Relaxed structures: Pm-3m ScPt3(111) on Fm-3m Mg2Sn(111)

3 cells of ScPt3(111) on 4 of Mg2Sn(111), with [11-2] along [10-1]; the film is strained by −2.1% and −2.1% in the plane and +1.8% along its normal. The learned potential PET-MAD placed the film on the substrate, for up to three pairs of terminations. DFT then relaxed up to 6 Å on each side of the interface, with the rest of the substrate held and the rest of the film rigid, and the same atoms of each slab alone.

The interface (48 Mg, 54 Pt, 18 Sc and 24 Sn atoms), relaxed in r2SCAN+rVV10:
144
Lattice="9.5282 0 0 -4.7641 8.2516 0 0 0 48" pbc="T T F"
Mg 0.002 -0.001 6.74
Mg 4.766 -0.001 6.74
Mg -2.38 4.125 6.74
Mg 2.384 4.125 6.74
Sn 2.382 1.374 7.39
Sn 7.146 1.374 7.39
Sn 0 5.5 7.39
Sn 4.764 5.5 7.39
Mg 0.003 2.749 8.478
Mg 4.767 2.749 8.478
Mg -2.379 6.875 8.478
Mg 2.385 6.875 8.478
Mg 2.385 1.374 10.363
Mg 7.149 1.374 10.363
Mg 0.003 5.5 10.363
Mg 4.767 5.5 10.363
Sn 0 2.75 11.368
Sn 4.764 2.75 11.368
Sn -2.382 6.876 11.368
Sn 2.382 6.876 11.368
Mg 0 0 12.341
Mg 4.764 0 12.341
Mg -2.382 4.126 12.341
Mg 2.382 4.126 12.341
Mg 0 2.75 14.286
Mg 4.764 2.75 14.286
Mg -2.382 6.876 14.286
Mg 2.382 6.876 14.286
Sn 0 0 15.258
Sn 4.764 0 15.258
Sn -2.382 4.126 15.258
Sn 2.382 4.126 15.258
Mg 2.382 1.375 16.23
Mg 7.146 1.375 16.23
Mg 0 5.501 16.23
Mg 4.764 5.501 16.23
Mg 0 0 18.175
Mg 4.764 0 18.175
Mg -2.382 4.126 18.175
Mg 2.382 4.126 18.175
Sn 2.382 1.375 19.148
Sn 7.146 1.375 19.148
Sn 0 5.501 19.148
Sn 4.764 5.501 19.148
Mg 0 2.75 20.12
Mg 4.764 2.75 20.12
Mg -2.382 6.876 20.12
Mg 2.382 6.876 20.12
Mg 2.382 1.375 22.065
Mg 7.146 1.375 22.065
Mg 0 5.501 22.065
Mg 4.764 5.501 22.065
Sn 0 2.75 23.038
Sn 4.764 2.75 23.038
Sn -2.382 6.876 23.038
Sn 2.382 6.876 23.038
Mg 9.518 0.001 24.017
Mg -2.371 4.134 24.016
Mg 2.39 4.112 24.01
Mg 0.002 8.249 24.106
Mg 0.007 2.74 25.92
Mg 4.766 2.772 25.942
Mg -2.404 6.856 25.945
Mg 2.413 6.857 25.946
Sn 7.119 4.078 26.985
Sn 2.375 4.161 26.982
Sn -4.709 8.236 26.984
Sn 0.008 8.239 27.198
Mg 7.245 1.302 27.39
Mg 2.403 1.475 27.388
Mg -0.089 5.439 27.385
Mg 4.769 5.494 27.54
Pt 6.374 0.024 29.587
Pt -0.774 1.373 29.577
Pt 3.965 1.35 29.583
Pt 1.599 2.735 29.584
Pt -0.763 4.111 29.578
Pt 3.955 4.086 29.595
Pt -3.113 5.482 29.58
Pt -0.746 6.847 29.569
Pt 3.983 6.91 29.597
Sc 6.336 2.79 29.795
Sc 1.665 5.503 29.793
Sc -3.175 8.187 29.793
Sc 0.022 2.741 31.911
Sc 4.784 5.494 31.883
Sc 0.023 8.243 31.918
Pt 2.405 1.375 31.964
Pt 7.179 1.368 31.97
Pt 4.771 2.745 31.98
Pt -2.356 4.123 32.008
Pt 2.403 4.115 32.012
Pt 0.016 5.489 31.969
Pt -2.352 6.857 31.975
Pt 2.408 6.884 31.978
Pt -4.745 8.246 32.009
Pt 0.814 1.367 34.3
Pt 5.578 1.367 34.3
Pt -1.568 2.743 34.3
Sc 3.196 2.743 34.3
Pt 0.814 4.118 34.3
Pt 5.578 4.118 34.3
Sc -1.568 5.493 34.3
Pt 3.196 5.493 34.3
Pt -3.95 6.869 34.3
Pt 0.814 6.869 34.3
Pt -1.568 8.244 34.3
Sc 3.196 8.244 34.3
Pt -0.774 1.367 36.635
Pt 3.99 1.367 36.635
Pt 1.608 2.743 36.635
Sc 6.372 2.743 36.635
Pt -0.774 4.118 36.635
Pt 3.99 4.118 36.635
Pt -3.156 5.493 36.635
Sc 1.608 5.493 36.635
Pt -0.774 6.869 36.635
Pt 3.99 6.869 36.635
Sc -3.156 8.244 36.635
Pt 1.608 8.244 36.635
Pt 2.403 1.371 38.939
Pt 7.168 1.366 38.94
Pt 4.782 2.744 38.94
Pt -2.361 4.121 38.939
Pt 2.404 4.116 38.94
Pt 0.018 5.495 38.94
Pt -2.36 6.867 38.94
Pt 2.403 6.872 38.939
Pt -4.746 8.245 38.94
Sc 0.02 2.743 38.982
Sc 4.784 5.494 38.982
Sc 0.02 8.244 38.982
Pt 5.569 1.349 41.256
Pt 0.805 1.386 41.254
Pt -1.544 2.743 41.255
Sc 3.198 2.744 41.314
Pt 0.805 4.099 41.256
Pt 5.569 4.137 41.254
Sc -1.566 5.494 41.314
Pt 3.22 5.494 41.255
Pt 5.569 6.85 41.256
Pt 0.805 6.887 41.254
Pt -1.544 8.245 41.255
Sc 3.198 8.245 41.314

The strained slab of Pm-3m ScPt3(111) alone (54 Pt and 18 Sc atoms), relaxed in r2SCAN+rVV10:
72
Lattice="9.5282 0 0 -4.7641 8.2516 0 0 0 25.6" pbc="T T F"
Sc 6.38 2.741 6.933
Sc 1.615 5.492 6.933
Sc -3.149 8.242 6.933
Pt 4.008 1.343 7.02
Pt -0.763 1.371 7.006
Pt 1.59 2.739 7.021
Pt -0.756 4.093 7.02
Pt 4.001 4.122 7.006
Pt 6.354 5.489 7.021
Pt 4.008 6.844 7.02
Pt -0.763 6.872 7.006
Pt 1.59 8.24 7.021
Pt 2.406 1.36 9.325
Pt 7.172 1.367 9.324
Sc 0.025 2.737 9.269
Pt 4.793 2.74 9.324
Pt -2.358 4.11 9.325
Pt 2.408 4.117 9.324
Pt 0.029 5.491 9.324
Sc 4.789 5.487 9.269
Pt -2.356 6.868 9.324
Pt 2.406 6.861 9.325
Pt -4.736 8.242 9.324
Sc 0.025 8.238 9.269
Pt 0.819 1.361 11.634
Pt 5.583 1.361 11.634
Pt -1.563 2.736 11.634
Sc 3.201 2.736 11.634
Pt 0.819 4.111 11.634
Pt 5.583 4.111 11.634
Sc -1.563 5.487 11.634
Pt 3.201 5.487 11.634
Pt -3.946 6.862 11.634
Pt 0.819 6.862 11.634
Pt -1.563 8.237 11.634
Sc 3.201 8.237 11.634
Pt -0.769 1.361 13.968
Pt 3.995 1.361 13.968
Pt 1.613 2.736 13.968
Sc 6.377 2.736 13.968
Pt -0.769 4.111 13.968
Pt 3.995 4.111 13.968
Pt -3.151 5.487 13.968
Sc 1.613 5.487 13.968
Pt -0.769 6.862 13.968
Pt 3.995 6.862 13.968
Sc -3.151 8.237 13.968
Pt 1.613 8.237 13.968
Pt 2.408 1.364 16.272
Pt 7.172 1.359 16.273
Sc 0.025 2.737 16.315
Pt 4.787 2.737 16.273
Pt -2.356 4.115 16.272
Pt 2.408 4.11 16.273
Pt 0.023 5.488 16.273
Sc 4.789 5.487 16.315
Pt -2.356 6.86 16.273
Pt 2.408 6.865 16.272
Pt -4.741 8.239 16.273
Sc 0.025 8.238 16.315
Pt 5.574 1.342 18.59
Pt 0.809 1.38 18.588
Pt -1.54 2.737 18.588
Sc 3.202 2.737 18.648
Pt 0.81 4.093 18.59
Pt 5.574 4.13 18.588
Sc -1.562 5.488 18.648
Pt 3.224 5.487 18.588
Pt 5.574 6.843 18.59
Pt 0.81 6.881 18.588
Pt -1.54 8.238 18.588
Sc 3.202 8.238 18.648
